Relaxed surfaces of SnZn3Ni2Cu2 (P-4m2)

Miller indices refer to the conventional cell with roughly a = 4.2 Å, c = 5.9 Å. A slab's termination, or an adsorbate's site, needn't be the most stable one. Unless it was free, the lattice is the bulk crystal's, which may come from another functional.

A (112) slab with H added as an adsorbate (8 Cu, 1 H, 8 Ni, 4 Sn and 12 Zn atoms), relaxed in RPBE with the first 16 atoms held:
33
Lattice="5.9516 0 0 0 8.6974 0 0 0 20.9881" pbc="T T F"
Sn 5.93 4.913 5.61
Zn 3.075 0.55 5.82
Zn 5.834 0.509 5.794
Cu 1.496 7.156 5.999
Cu 1.335 2.628 6.114
Zn 2.937 4.917 6.093
Ni 4.481 7.047 6.172
Ni 4.587 2.717 6.251
Ni 1.431 0.502 7.813
Cu 4.492 0.331 7.976
Cu 4.584 4.975 8.135
Zn 2.891 6.988 8.112
Zn 0.12 6.989 8.169
Sn 2.999 2.661 8.257
Ni 1.43 4.816 8.346
Zn 5.929 2.712 8.365
Ni 4.424 7.101 10.127
Sn 0.059 0.532 10.185
Zn 3.106 4.918 10.27
Zn 3.019 0.531 10.383
Zn 5.891 4.95 10.378
Cu 1.643 6.971 10.361
Cu 1.498 2.891 10.506
Ni 4.487 2.724 10.625
Ni 1.602 4.909 12.285
Ni 1.405 0.538 12.389
Zn 5.926 6.923 12.392
Cu 4.407 4.788 12.463
Cu 4.58 0.636 12.555
Zn 2.914 2.682 12.624
Zn 0.132 2.838 12.689
Sn 2.993 7.102 12.858
H 0.171 0.889 13.417

A (112) slab with H added as an adsorbate (8 Cu, 1 H, 8 Ni, 4 Sn and 12 Zn atoms), relaxed in RPBE with the first 16 atoms held:
33
Lattice="5.9516 0 0 0 8.6974 0 0 0 20.9881" pbc="T T F"
Sn 5.93 4.913 5.61
Zn 3.075 0.55 5.82
Zn 5.834 0.509 5.794
Cu 1.496 7.156 5.999
Cu 1.335 2.628 6.114
Zn 2.937 4.917 6.093
Ni 4.481 7.047 6.172
Ni 4.587 2.717 6.251
Ni 1.431 0.502 7.813
Cu 4.492 0.331 7.976
Cu 4.584 4.975 8.135
Zn 2.891 6.988 8.112
Zn 0.12 6.989 8.169
Sn 2.999 2.661 8.257
Ni 1.43 4.816 8.346
Zn 5.929 2.712 8.365
Zn 2.967 0.41 10.129
Ni 4.407 6.999 10.127
Sn 0.008 0.461 10.226
Zn 3.072 4.832 10.323
Zn 5.899 4.84 10.376
Cu 1.615 6.853 10.389
Cu 1.525 2.757 10.503
Ni 4.408 2.661 10.705
Ni 1.607 0.473 12.207
Cu 4.324 0.6 12.43
Ni 1.506 4.815 12.407
Zn 5.917 6.984 12.411
Cu 4.482 4.785 12.45
Zn 0.062 2.653 12.672
Zn 2.882 2.694 12.709
Sn 2.966 7.005 12.876
H 1.452 3.78 13.611

A (112) slab (8 Cu, 8 Ni, 4 Sn and 12 Zn atoms), relaxed in RPBE with the first 16 atoms held:
32
Lattice="5.9516 0 0 0 8.6974 0 0 0 20.9881" pbc="T T F"
Sn 5.93 4.913 5.61
Zn 3.075 0.55 5.82
Zn 5.834 0.509 5.794
Cu 1.496 7.156 5.999
Cu 1.335 2.628 6.114
Zn 2.937 4.917 6.093
Ni 4.481 7.047 6.172
Ni 4.587 2.717 6.251
Ni 1.431 0.502 7.813
Cu 4.492 0.331 7.976
Cu 4.584 4.975 8.135
Zn 2.891 6.988 8.112
Zn 0.12 6.989 8.169
Sn 2.999 2.661 8.257
Ni 1.43 4.816 8.346
Zn 5.929 2.712 8.365
Zn 2.954 0.427 10.131
Ni 4.409 7.027 10.128
Sn 0.022 0.482 10.235
Zn 3.095 4.858 10.318
Zn 5.869 4.852 10.376
Cu 1.606 6.87 10.358
Cu 1.526 2.813 10.518
Ni 4.391 2.641 10.664
Ni 1.609 0.443 12.241
Ni 1.506 4.808 12.319
Cu 4.318 0.532 12.388
Zn 5.907 6.93 12.397
Cu 4.471 4.699 12.491
Zn 0.088 2.611 12.665
Zn 2.86 2.646 12.706
Sn 2.96 6.946 12.879
